Relaxed crystal structures

BaCaVO(PO4)2 (P21/c), relaxed in r2SCAN+U:
{"group": "P2_1/c", "cell": {"a": 7.307, "b": 7.053, "c": 14.472, "beta": 101.6}, "sites": [["Ba", "4e", 0.1211, 0.2347, 0.0718], ["Ca", "4e", 0.3114, 0.0193, 0.8395], ["V", "4e", 0.3455, 0.5156, 0.8324], ["P", "4e", 0.038, 0.7235, 0.1994], ["P", "4e", 0.3779, 0.7242, 0.9989], ["O", "4e", 0.0033, 0.6178, 0.6268], ["O", "4e", 0.136, 0.5484, 0.1743], ["O", "4e", 0.1521, 0.7141, 0.798], ["O", "4e", 0.1616, 0.1792, 0.2806], ["O", "4e", 0.2388, 0.5599, 0.9753], ["O", "4e", 0.2837, 0.5827, 0.4957], ["O", "4e", 0.4538, 0.5305, 0.7458], ["O", "4e", 0.4785, 0.201, 0.4076], ["O", "4e", 0.4868, 0.721, 0.915]]}

Ba3VO4(PO4) (R3m), relaxed in r2SCAN+U:
{"group": "R3m", "cell": {"a": 5.704, "c": 21.218}, "sites": [["Ba", "3a", 0, 0, 0], ["Ba", "3a", 0, 0, 0.2081], ["Ba", "3a", 0, 0, 0.794], ["V", "3a", 0, 0, 0.4089], ["P", "3a", 0, 0, 0.5942], ["O", "3a", 0, 0, 0.3293], ["O", "3a", 0, 0, 0.6669], ["O", "9b", -0.1632, 0.1632, 0.4359], ["O", "9b", 0.148, -0.148, 0.5692]]}

BaV6O16 (P-1), relaxed in r2SCAN+U:
{"group": "P-1", "cell": {"a": 9.37, "b": 7.16, "c": 12.495, "alpha": 90.49, "beta": 119.95, "gamma": 79.98}, "sites": [["Ba", "2i", 0.5128, 0.2658, 0.1995], ["V", "2i", 0.1495, 0.0948, 0.1167], ["V", "2i", 0.1521, 0.5947, 0.1141], ["V", "2i", 0.1168, 0.08, 0.8508], ["V", "2i", 0.1053, 0.5821, 0.8437], ["V", "2i", 0.9035, 0.1489, 0.543], ["V", "2i", 0.8983, 0.648, 0.539], ["O", "2i", 0.9106, 0.1414, 0.9075], ["O", "2i", 0.9265, 0.6392, 0.9142], ["O", "2i", 0.3103, 0.0791, 0.2513], ["O", "2i", 0.3096, 0.538, 0.2509], ["O", "2i", 0.2473, 0.0858, 1.0257], ["O", "2i", 0.2521, 0.5556, 1.0278], ["O", "2i", 0.2669, 0.0303, 0.8215], ["O", "2i", 0.2597, 0.5601, 0.8181], ["O", "2i", 0.9392, 0.142, 0.1389], ["O", "2i", 0.941, 0.6452, 0.1479], ["O", "2i", 0.9287, 0.1381, 0.688], ["O", "2i", 0.9226, 0.6475, 0.6868], ["O", "2i", 0.7066, 0.1951, 0.4416], ["O", "2i", 0.7053, 0.6868, 0.4401], ["O", "2i", 0.0292, 0.1178, 0.4545], ["O", "2i", 0.025, 0.6185, 0.4499]]}

BaV6O16 (P-1), relaxed in r2SCAN+U:
{"group": "P-1", "cell": {"a": 8.097, "b": 10.703, "c": 12.334, "alpha": 90.2, "beta": 98.25, "gamma": 77.05}, "sites": [["Ba", "1e", 0.5, 0.5, 0], ["Ba", "2i", 0.4897, 0.1764, 0.31], ["V", "2i", 0.1727, 0.0542, 0.0697], ["V", "2i", 0.1614, 0.3878, 0.0628], ["V", "2i", 0.1614, 0.7247, 0.0709], ["V", "2i", 0.0889, 0.0638, 0.8086], ["V", "2i", 0.0729, 0.4022, 0.7988], ["V", "2i", 0.0845, 0.7342, 0.8096], ["V", "2i", 0.8878, 0.1034, 0.5627], ["V", "2i", 0.8845, 0.4353, 0.5586], ["V", "2i", 0.8829, 0.7707, 0.5608], ["O", "2i", 0.8975, 0.0994, 0.9331], ["O", "2i", 0.909, 0.4318, 0.9386], ["O", "2i", 0.9036, 0.7666, 0.9382], ["O", "2i", 0.3441, 0.0344, 0.1566], ["O", "2i", 0.3405, 0.3639, 0.1477], ["O", "2i", 0.3391, 0.6802, 0.1488], ["O", "2i", 0.2378, 0.0413, 0.9412], ["O", "2i", 0.2376, 0.3831, 0.939], ["O", "2i", 0.2381, 0.7062, 0.9408], ["O", "2i", 0.2282, 0.0275, 0.7271], ["O", "2i", 0.2129, 0.38, 0.7202], ["O", "2i", 0.2232, 0.7189, 0.727], ["O", "2i", 0.9747, 0.0897, 0.1656], ["O", "2i", 0.9717, 0.4197, 0.1694], ["O", "2i", 0.9676, 0.7577, 0.1687], ["O", "2i", 0.8861, 0.1013, 0.7011], ["O", "2i", 0.8744, 0.4392, 0.7001], ["O", "2i", 0.875, 0.7715, 0.7001], ["O", "2i", 0.6932, 0.1359, 0.5023], ["O", "2i", 0.6949, 0.4627, 0.4985], ["O", "2i", 0.6841, 0.8073, 0.5109], ["O", "2i", 0.04, 0.0765, 0.448], ["O", "2i", 0.0447, 0.4081, 0.4486], ["O", "2i", 0.0341, 0.7448, 0.4454]]}

BaCa2V18O48 (P-1), relaxed in r2SCAN+U:
{"group": "P-1", "cell": {"a": 7.697, "b": 10.724, "c": 12.135, "alpha": 90.38, "beta": 106.5, "gamma": 85.91}, "sites": [["Ba", "1e", 0.5, 0.5, 0], ["Ca", "2i", 0.4729, 0.2513, 0.3379], ["V", "2i", 0.1822, 0.078, 0.0863], ["V", "2i", 0.1575, 0.4006, 0.0789], ["V", "2i", 0.194, 0.7426, 0.0867], ["V", "2i", 0.0777, 0.0864, 0.81], ["V", "2i", 0.0532, 0.4147, 0.7982], ["V", "2i", 0.0993, 0.7535, 0.8161], ["V", "2i", 0.8754, 0.0907, 0.5464], ["V", "2i", 0.8674, 0.4184, 0.5382], ["V", "2i", 0.8629, 0.7557, 0.5468], ["O", "2i", 0.8684, 0.0876, 0.921], ["O", "2i", 0.8801, 0.4263, 0.9296], ["O", "2i", 0.924, 0.7577, 0.9299], ["O", "2i", 0.3632, 0.0953, 0.1892], ["O", "2i", 0.3571, 0.3849, 0.1739], ["O", "2i", 0.3827, 0.72, 0.1797], ["O", "2i", 0.2394, 0.084, 0.9589], ["O", "2i", 0.2192, 0.3868, 0.9521], ["O", "2i", 0.2674, 0.7271, 0.9555], ["O", "2i", 0.2144, 0.0844, 0.7353], ["O", "2i", 0.205, 0.4073, 0.7337], ["O", "2i", 0.2336, 0.7465, 0.7358], ["O", "2i", 0.9678, 0.0824, 0.168], ["O", "2i", 0.971, 0.4191, 0.1684], ["O", "2i", 1.0062, 0.7493, 0.1758], ["O", "2i", 0.8567, 0.0861, 0.6822], ["O", "2i", 0.841, 0.4273, 0.6753], ["O", "2i", 0.8654, 0.7532, 0.6895], ["O", "2i", 0.6739, 0.1109, 0.4592], ["O", "2i", 0.6693, 0.4094, 0.4489], ["O", "2i", 0.6493, 0.7615, 0.4866], ["O", "2i", 0.062, 0.0812, 0.4613], ["O", "2i", 0.0623, 0.4151, 0.4611], ["O", "2i", 0.036, 0.747, 0.4499]]}

BaV6O16 (P-1), relaxed in r2SCAN+U:
{"group": "P-1", "cell": {"a": 7.118, "b": 7.945, "c": 12.311, "alpha": 82.25, "beta": 89.8, "gamma": 78.14}, "sites": [["Ba", "2i", 0.2366, 0.0066, 0.3073], ["V", "2i", 0.0888, 0.6686, 0.9338], ["V", "2i", 0.0929, 0.591, 0.1886], ["V", "2i", 0.1507, 0.3845, 0.4363], ["V", "2i", 0.3473, 0.6134, 0.5638], ["V", "2i", 0.4094, 0.4096, 0.8082], ["V", "2i", 0.4122, 0.3298, 0.0663], ["O", "2i", 0.0407, 0.8398, 0.8457], ["O", "2i", 0.0708, 0.7452, 0.0616], ["O", "2i", 0.0765, 0.7231, 0.2777], ["O", "2i", 0.1158, 0.5355, 0.555], ["O", "2i", 0.1358, 0.4671, 0.83], ["O", "2i", 0.1439, 0.4074, 0.0615], ["O", "2i", 0.1545, 0.3738, 0.2979], ["O", "2i", 0.1917, 0.1837, 0.4878], ["O", "2i", 0.2983, 0.811, 0.505], ["O", "2i", 0.3474, 0.6177, 0.7016], ["O", "2i", 0.3538, 0.599, 0.9363], ["O", "2i", 0.3651, 0.5271, 0.1669], ["O", "2i", 0.3842, 0.4574, 0.4485], ["O", "2i", 0.4293, 0.2582, 0.9383], ["O", "2i", 0.4428, 0.157, 0.1535], ["O", "2i", 0.4581, 0.2709, 0.7236]]}

BaV6O16 (Cm), relaxed in r2SCAN+U:
{"group": "Cm", "cell": {"a": 12.646, "b": 12.185, "c": 5.388, "beta": 92.35}, "sites": [["Ba", "2a", 0, 0, 0], ["V", "2a", 0.2038, 0, 0.565], ["V", "2a", 0.4685, 0, 0.5135], ["V", "4b", 0.0836, 0.2442, 0.5407], ["V", "4b", 0.3349, 0.3633, 0.5179], ["O", "2a", 0.1834, 0, 0.2678], ["O", "2a", 0.3409, 0, 0.6413], ["O", "2a", 0.4541, 0, 0.2215], ["O", "2a", 0.8278, 0, 0.6423], ["O", "4b", 0.0375, 0.3802, 0.6063], ["O", "4b", 0.0679, 0.2207, 0.2531], ["O", "4b", 0.136, 0.1104, 0.6873], ["O", "4b", 0.2226, 0.2896, 0.5797], ["O", "4b", 0.3505, 0.3747, 0.2239], ["O", "4b", 0.4508, 0.3124, 0.6555]]}
